Relaxed structures: Fd-3m ZrMo2(111) on Fd-3m HfW2(111)

1 cell of ZrMo2(111) on 1 of HfW2(111), with [01-1] along [10-1]; the film is strained by −0.4% and −0.4% in the plane and +0.1% along its normal. The learned potential PET-MAD placed the film on the substrate, for up to three pairs of terminations. DFT then relaxed up to 6 Å on each side of the interface, with the rest of the substrate held and the rest of the film rigid, and the same atoms of each slab alone.

The interface (6 Hf, 12 Mo, 12 W and 6 Zr atoms), relaxed in r2SCAN+rVV10:
36
Lattice="5.3444 0 0 -2.6722 4.6284 0 0 0 38.4" pbc="T T F"
W 1.317 0.75 7.062
W 4.035 0.751 7.064
W 2.672 3.108 7.064
Hf 0.002 3.085 8.543
W 2.674 1.541 9.17
Hf -2.671 4.627 9.674
W -1.334 2.314 11.341
W 1.336 2.314 11.341
W 0 4.626 11.339
Hf 0 0 12.982
W 0 3.085 13.528
Hf 2.672 1.543 14.073
W 0 1.541 15.712
W -1.337 3.858 15.711
W 1.337 3.858 15.712
Hf 2.67 1.544 17.334
W -0.001 0 17.906
Hf 0.001 3.085 18.417
Mo 1.338 0.774 20.067
Mo 4.002 0.775 20.07
Mo 2.671 3.083 20.067
Zr -0.001 3.086 21.705
Mo 2.671 1.544 22.255
Zr 0 0 22.808
Mo -1.337 2.318 24.448
Mo 1.331 2.317 24.449
Mo -0.003 4.627 24.448
Zr 5.338 0.004 26.093
Mo -0.006 3.09 26.651
Zr 2.665 1.549 27.181
Mo -0.004 1.553 28.819
Mo -1.337 3.862 28.819
Mo 1.331 3.865 28.817
Zr 2.669 1.551 30.427
Mo 5.343 0.001 30.902
Zr -0.01 3.096 31.375

The strained slab of Fd-3m ZrMo2(111) alone (12 Mo and 6 Zr atoms), relaxed in r2SCAN+rVV10:
18
Lattice="5.3444 0 0 -2.6722 4.6284 0 0 0 25.6" pbc="T T F"
Mo 4.128 0.829 7.133
Mo 1.305 0.68 7.172
Mo 2.583 3.12 7.172
Zr -0.003 3.083 8.667
Mo 2.664 1.538 9.275
Zr 2.668 4.623 9.802
Mo -1.337 2.316 11.453
Mo 1.326 2.317 11.456
Mo -0.005 4.621 11.452
Zr 5.338 0.002 13.108
Mo -0.006 3.087 13.667
Zr 2.666 1.546 14.197
Mo -0.003 1.55 15.835
Mo -1.337 3.86 15.834
Mo 1.331 3.862 15.832
Zr 2.669 1.549 17.443
Mo 2.671 4.627 17.918
Zr -0.009 3.094 18.39

The interface (6 Hf, 12 Mo, 12 W and 6 Zr atoms), relaxed in r2SCAN+rVV10:
36
Lattice="5.3444 0 0 -2.6722 4.6284 0 0 0 38.4" pbc="T T F"
Hf 2.679 1.549 7.061
W 0.011 0.003 7.474
Hf 0.012 3.09 7.981
W 1.34 0.771 9.592
W 4.013 0.772 9.596
W 2.677 3.085 9.595
Hf 0.003 3.086 11.232
W 2.674 1.542 11.77
Hf 0 0 12.324
W -1.336 2.315 13.956
W 1.338 2.312 13.955
W 0 4.628 13.957
Hf 5.343 0 15.595
W -0.001 3.085 16.142
Hf 2.671 1.543 16.681
W -0.003 1.538 18.318
W -1.343 3.861 18.321
W 1.338 3.862 18.319
Zr 2.669 1.545 19.952
Mo -0.001 0.001 20.538
Zr -0.001 3.085 21.058
Mo 1.333 0.773 22.72
Mo 4.003 0.774 22.721
Mo 2.669 3.085 22.718
Zr -0.005 3.087 24.367
Mo 2.666 1.542 24.915
Zr 5.339 0 25.479
Mo 1.336 2.32 27.128
Mo 4.008 2.307 27.123
Mo -0.013 4.626 27.126
Zr 5.337 0.001 28.743
Mo -0.005 3.087 29.327
Zr 2.668 1.544 29.854
Mo 0.214 1.493 31.379
Mo -1.509 3.7 31.368
Mo 1.287 4.081 31.387

The strained slab of Fd-3m ZrMo2(111) alone (12 Mo and 6 Zr atoms), relaxed in r2SCAN+rVV10:
18
Lattice="5.3444 0 0 -2.6722 4.6284 0 0 0 25.6" pbc="T T F"
Zr 2.674 1.55 7.154
Mo 5.338 0.004 7.683
Zr -0.006 3.09 8.18
Mo 1.332 0.78 9.761
Mo 3.993 0.783 9.763
Mo 2.663 3.087 9.761
Zr -0.009 3.093 11.397
Mo 2.665 1.546 11.921
Zr 5.337 0.005 12.487
Mo 2.657 0.003 14.134
Mo 1.334 2.325 14.136
Mo 4.005 2.312 14.131
Zr 5.335 0.005 15.751
Mo -0.007 3.092 16.335
Zr 2.665 1.549 16.862
Mo 0.211 1.498 18.387
Mo -1.511 3.705 18.376
Mo 1.285 4.085 18.395

The interface (6 Hf, 12 Mo, 12 W and 6 Zr atoms), relaxed in r2SCAN+rVV10:
36
Lattice="5.3444 0 0 -2.6722 4.6284 0 0 0 38.4" pbc="T T F"
Hf 2.679 1.549 6.857
W 0.011 0.003 7.271
Hf 0.012 3.09 7.777
W 1.34 0.771 9.388
W 4.013 0.772 9.392
W 2.677 3.085 9.392
Hf 0.003 3.086 11.029
W 2.674 1.542 11.566
Hf 0 0 12.12
W 0.003 4.625 13.749
W -1.334 2.313 13.751
W 1.342 2.312 13.752
Hf -2.667 4.626 15.408
W 0.007 3.082 15.937
Hf 2.684 1.535 16.489
W 0.017 1.532 18.087
W -1.376 3.854 18.102
W 1.335 3.856 18.136
Mo 2.724 1.405 19.533
Mo 0.038 0.136 20.39
Mo -0.202 2.955 20.376
Zr 2.141 2.71 22.024
Mo -0.561 4.379 22.278
Zr -0.574 1.271 22.975
Mo 2.109 1.23 24.598
Mo -1.882 3.564 24.605
Mo 0.782 3.564 24.603
Zr -0.553 1.242 26.249
Mo 2.12 2.784 26.808
Zr -0.551 4.329 27.338
Mo 0.79 2.014 28.976
Mo 3.459 2.014 28.973
Mo 2.123 4.324 28.975
Zr -0.547 4.327 30.584
Mo -0.552 1.236 31.058
Zr 2.124 2.791 31.531
